Relaxed surfaces of Sc4ZrN4 (I4/m)

Miller indices refer to the conventional cell with roughly a = 7.2 Å, c = 4.5 Å. A slab's termination, or an adsorbate's site, needn't be the most stable one. Unless it was free, the lattice is the bulk crystal's, which may come from another functional.

A (001) slab with Sc8 beyond the crystal's formula (N40Sc48Zr10), relaxed in r2SCAN:
98
Lattice="10.1728 0 0 0 10.1728 0 0 0 26.2485" pbc="T T F"
N 2.006 1.043 7.512
N 9.128 2.007 7.51
N 1.045 8.166 7.51
N 8.167 9.13 7.512
Zr 0 0 7.576
Sc 7.271 0.926 7.584
Sc 3.95 2.093 7.553
Sc 0.925 2.902 7.583
Sc 8.079 3.951 7.552
Sc 2.094 6.222 7.552
Sc 9.248 7.271 7.583
Sc 6.223 8.08 7.553
Sc 2.902 9.246 7.584
Zr 5.086 0 9.69
N 7.11 1.007 9.745
N 4.056 2.096 9.681
N 1.004 3.06 9.743
N 8.073 4.058 9.68
Zr 0 5.086 9.688
N 2.1 6.115 9.68
N 9.168 7.113 9.743
N 6.117 8.076 9.681
N 3.063 9.165 9.745
Sc 2.129 1.063 9.783
Sc 9.107 2.133 9.784
Sc 6.102 2.956 9.792
Sc 2.954 4.067 9.793
Sc 7.219 6.106 9.793
Sc 4.071 7.217 9.792
Sc 1.066 8.04 9.784
Sc 8.043 9.11 9.783
Zr 0 0 12.015
N 2.001 1.019 12.007
Sc 7.214 1.027 11.994
N 9.146 2.009 12.01
Sc 4.033 2.143 11.994
Sc 1.019 2.955 11.989
N 6.084 3.074 11.995
Sc 8.024 4.04 11.989
N 3.066 4.08 11.999
Zr 5.086 5.086 12.041
Sc 2.149 6.132 11.989
N 7.107 6.093 11.999
N 4.088 7.098 11.995
Sc 9.153 7.218 11.989
Sc 6.14 8.029 11.994
N 1.026 8.163 12.01
Sc 2.959 9.146 11.994
N 8.172 9.154 12.007
Zr 5.086 0 14.233
N 7.088 1.019 14.242
N 4.06 2.009 14.239
N 8.152 4.08 14.25
Zr 0 5.086 14.207
N 2.021 6.093 14.25
N 6.113 8.163 14.239
N 3.085 9.154 14.242
Sc 2.127 1.027 14.255
Sc 9.119 2.143 14.255
Sc 6.106 2.955 14.259
N 0.998 3.074 14.254
Sc 2.938 4.04 14.259
Sc 7.235 6.132 14.259
N 9.175 7.098 14.254
Sc 4.067 7.218 14.259
Sc 1.053 8.029 14.255
Sc 8.046 9.146 14.255
N 2.024 1.007 16.503
Sc 7.216 1.063 16.465
Sc 4.02 2.133 16.464
Sc 1.016 2.956 16.456
N 6.091 3.06 16.505
Sc 8.04 4.067 16.455
Sc 2.132 6.106 16.455
N 4.082 7.113 16.505
Sc 9.157 7.217 16.456
Sc 6.152 8.04 16.464
Sc 2.957 9.11 16.465
N 8.149 9.165 16.503
Zr 0 0 16.559
N 9.142 2.096 16.567
N 2.986 4.058 16.569
Zr 5.086 5.086 16.56
N 7.186 6.115 16.569
N 1.03 8.076 16.567
Zr 5.086 0 18.673
Sc 2.184 0.926 18.664
N 7.092 1.043 18.736
N 4.042 2.007 18.739
Sc 9.036 2.093 18.695
Sc 6.011 2.902 18.666
Sc 2.992 3.951 18.697
Sc 7.181 6.222 18.697
Sc 4.162 7.271 18.666
Sc 1.136 8.08 18.695
N 6.131 8.166 18.739
N 3.081 9.13 18.736
Sc 7.988 9.246 18.664

A (001) slab with N2Sc12Zr beyond the crystal's formula (N38Sc48Zr10), relaxed in r2SCAN:
96
Lattice="10.1728 0 0 0 10.1728 0 0 0 26.2485" pbc="T T F"
Sc 9.288 7.328 7.431
N 2.025 1.052 7.515
N 9.122 2.001 7.512
N 1.067 8.17 7.485
N 8.15 9.126 7.504
Sc 7.278 0.929 7.556
Sc 3.946 2.099 7.553
Sc 0.916 2.886 7.57
Sc 8.122 3.968 7.552
Sc 2.082 6.225 7.551
Sc 6.236 8.075 7.552
Sc 2.903 9.265 7.555
Zr 0.003 0.006 7.718
Zr 0.008 5.033 9.629
Zr 5.074 0.004 9.665
N 7.1 1 9.742
N 4.065 2.11 9.676
N 8.075 4.077 9.676
N 2.102 6.104 9.672
N 6.12 8.049 9.671
N 3.07 9.161 9.739
Sc 2.138 1.079 9.779
Sc 9.106 2.134 9.78
Sc 6.105 2.951 9.791
N 1.018 3.089 9.751
Sc 2.967 4.069 9.792
Sc 7.103 6.034 9.792
Sc 4.069 7.213 9.794
Sc 1.13 8.058 9.764
Sc 7.995 9.16 9.772
N 2.007 1.017 12.006
Sc 7.208 1.03 11.994
N 9.144 2.006 12.003
Sc 4.034 2.135 11.996
Sc 1.022 2.955 11.994
N 6.087 3.06 11.996
N 3.065 4.082 11.995
Sc 8.038 4.057 11.985
Zr 5.08 5.092 12.033
Sc 2.131 6.135 11.984
N 7.124 6.105 12.001
N 4.08 7.101 11.998
Sc 6.142 8.029 11.997
N 1.02 8.153 11.986
N 8.161 9.146 11.99
Sc 2.976 9.151 11.997
Zr 10.168 10.16 11.96
Sc 9.151 7.206 12.069
Sc 6.108 2.966 14.18
N 8.135 4.068 14.248
Zr 0.006 5.081 14.216
N 6.115 8.167 14.246
N 3.079 9.156 14.243
Zr 5.091 0.013 14.289
Sc 2.111 1.022 14.252
N 7.098 1.026 14.259
N 4.066 2.02 14.262
Sc 9.117 2.144 14.251
N 1.006 3.072 14.251
Sc 2.955 4.037 14.264
N 2.021 6.091 14.253
Sc 7.221 6.116 14.264
N 9.172 7.113 14.252
Sc 4.064 7.217 14.254
Sc 1.052 8.038 14.252
Sc 8.051 9.143 14.254
N 2.016 1.012 16.509
Sc 7.264 1.013 16.477
Sc 3.957 2.114 16.484
Sc 1.017 2.96 16.454
Sc 8.156 4.138 16.457
Sc 2.119 6.104 16.457
N 4.068 7.084 16.497
Sc 9.154 7.222 16.458
Sc 6.153 8.039 16.469
Sc 2.949 9.094 16.47
N 8.159 9.173 16.506
N 9.139 2.124 16.578
N 2.985 4.069 16.577
Zr 5.078 5.14 16.619
N 7.184 6.096 16.573
N 1.021 8.063 16.573
Zr 0.012 10.169 16.583
Zr 5.084 10.167 18.531
Sc 2.184 0.907 18.694
N 7.109 1.047 18.744
Sc 9.023 2.098 18.696
Sc 3.004 3.948 18.697
Sc 7.137 6.205 18.697
Sc 4.17 7.287 18.678
Sc 1.14 8.073 18.696
N 6.137 8.172 18.737
N 3.061 9.12 18.734
Sc 7.981 9.244 18.692
N 4.019 2.003 18.763
Sc 5.971 2.845 18.818

A (001) slab with N2Sc4Zr beyond the crystal's formula (N38Sc40Zr10), relaxed in r2SCAN:
88
Lattice="7.1932 0 0 0 14.3865 0 0 0 23.9988" pbc="T T F"
Zr 7.101 0.08 7.465
N 5.068 0.712 7.462
N 0.701 2.122 7.501
N 6.48 5.083 7.515
N 2.108 6.489 7.513
Zr 7.186 7.193 7.451
N 5.067 7.895 7.513
N 0.703 9.324 7.505
Sc 1.282 11.474 7.545
N 6.491 12.287 7.508
Sc 2.851 1.446 7.569
Sc 5.844 2.856 7.583
Sc 1.331 4.394 7.579
Sc 4.381 5.86 7.577
Sc 2.81 8.518 7.577
Sc 5.827 9.985 7.587
Sc 4.459 13.006 7.558
N 2.87 1.427 9.729
N 5.755 2.886 9.737
Zr 3.592 3.592 9.738
N 1.429 4.326 9.729
N 4.316 5.765 9.727
N 2.869 8.624 9.725
N 5.758 10.064 9.729
Zr 3.596 10.802 9.724
N 1.44 11.509 9.709
N 4.319 12.954 9.716
Sc 4.94 0.781 9.758
Sc 0.775 2.231 9.757
Sc 6.412 4.943 9.777
Sc 2.246 6.411 9.774
Sc 4.941 7.975 9.775
Sc 0.775 9.439 9.774
Sc 6.435 12.15 9.756
Sc 2.258 13.609 9.799
Zr 0 0 11.999
N 5.056 0.706 12.003
Sc 2.814 1.358 11.999
N 0.701 2.132 11.999
Sc 5.834 2.821 12
Sc 1.355 4.368 12.001
N 6.486 5.053 12.001
Sc 4.374 5.837 12.001
N 2.138 6.488 12
Zr 0 7.193 11.999
N 5.055 7.898 11.999
Sc 2.819 8.55 11.998
N 0.707 9.333 11.998
Sc 5.838 10.019 11.998
Sc 1.359 11.565 11.999
N 6.493 12.254 12
Sc 4.379 13.028 11.999
N 2.138 13.681 11.995
Sc 4.935 0.778 14.2
Sc 0.759 2.237 14.242
Sc 6.419 4.948 14.224
Sc 2.253 6.411 14.224
Sc 4.947 7.975 14.225
Sc 0.781 9.444 14.222
Sc 6.418 12.155 14.241
Sc 2.254 13.606 14.24
N 2.874 1.432 14.283
N 5.753 2.878 14.29
Zr 3.597 3.585 14.275
N 1.435 4.322 14.27
N 4.324 5.763 14.274
N 2.877 8.622 14.272
N 5.764 10.061 14.27
Zr 3.601 10.795 14.261
N 1.438 11.5 14.262
N 4.323 12.959 14.269
Sc 2.734 1.38 16.441
Sc 1.367 4.402 16.412
Sc 4.383 5.869 16.422
Sc 2.812 8.527 16.421
Sc 5.863 9.993 16.42
Sc 1.35 11.53 16.416
Sc 4.342 12.941 16.43
N 0.702 2.099 16.49
Sc 5.911 2.912 16.454
N 6.49 5.062 16.494
N 2.126 6.491 16.486
Zr 0.007 7.193 16.548
N 5.085 7.897 16.486
N 0.713 9.303 16.484
N 6.493 12.264 16.497
N 2.126 13.674 16.537
Zr 0.092 14.307 16.533

A (001) slab with Sc4Zr beyond the crystal's formula (N36Sc40Zr10), relaxed in r2SCAN:
86
Lattice="7.1932 0 0 0 14.3865 0 0 0 23.9988" pbc="T T F"
N 5.047 0.652 7.508
N 2.146 6.541 7.508
Zr 0.048 7.36 7.461
N 5.106 7.926 7.512
N 0.723 9.352 7.478
N 6.47 12.228 7.478
N 2.087 13.654 7.512
Zr 7.145 14.22 7.461
Sc 2.878 1.262 7.566
Sc 5.736 2.696 7.554
Sc 1.457 4.497 7.554
Sc 4.315 5.931 7.566
Sc 2.86 8.595 7.593
Sc 5.838 10.052 7.586
Sc 1.355 11.528 7.586
Sc 4.333 12.985 7.593
N 2.859 1.42 9.717
N 5.776 2.863 9.701
Zr 3.597 3.597 9.67
N 1.417 4.331 9.701
N 4.335 5.774 9.717
N 2.889 8.642 9.743
N 5.769 10.069 9.746
N 1.425 11.511 9.746
N 4.304 12.937 9.743
Sc 4.955 0.755 9.767
Sc 0.781 2.26 9.792
Sc 6.412 4.933 9.792
Sc 2.238 6.438 9.767
Sc 4.968 7.967 9.764
Sc 0.785 9.448 9.775
Zr 3.597 10.79 9.753
Sc 6.409 12.131 9.775
Sc 2.226 13.613 9.764
Zr 7.186 0 11.999
N 5.051 0.7 11.999
Sc 2.828 1.365 11.999
N 0.705 2.142 11.999
Sc 5.823 2.815 11.999
Sc 1.37 4.378 11.999
N 6.488 5.051 11.999
Sc 4.365 5.828 11.999
N 2.143 6.493 11.999
Zr 0.007 7.193 11.999
N 5.069 7.892 11.999
Sc 2.832 8.549 11.999
N 0.705 9.324 11.999
Sc 5.844 10.008 11.999
Sc 1.349 11.571 11.999
N 6.489 12.256 11.999
Sc 4.361 13.031 11.999
N 2.124 13.688 11.999
Sc 4.955 0.755 14.231
Sc 0.781 2.26 14.207
Sc 6.412 4.933 14.207
Sc 2.238 6.438 14.231
Sc 4.968 7.967 14.235
Sc 0.785 9.448 14.224
Zr 3.597 10.79 14.246
Sc 6.409 12.131 14.224
Sc 2.226 13.613 14.235
N 2.859 1.42 14.282
N 5.776 2.863 14.298
Zr 3.597 3.597 14.328
N 1.417 4.331 14.298
N 4.335 5.774 14.282
N 2.889 8.642 14.256
N 5.769 10.069 14.253
N 1.425 11.511 14.253
N 4.304 12.937 14.256
Sc 2.878 1.262 16.433
Sc 5.736 2.696 16.445
Sc 1.457 4.497 16.445
Sc 4.315 5.931 16.433
Sc 2.86 8.595 16.406
Sc 5.838 10.052 16.412
Sc 1.355 11.528 16.412
Sc 4.333 12.985 16.406
N 5.047 0.652 16.491
N 2.146 6.541 16.491
Zr 0.048 7.36 16.538
N 5.106 7.926 16.486
N 0.723 9.352 16.521
N 6.47 12.228 16.521
N 2.087 13.654 16.486
Zr 7.145 14.22 16.538
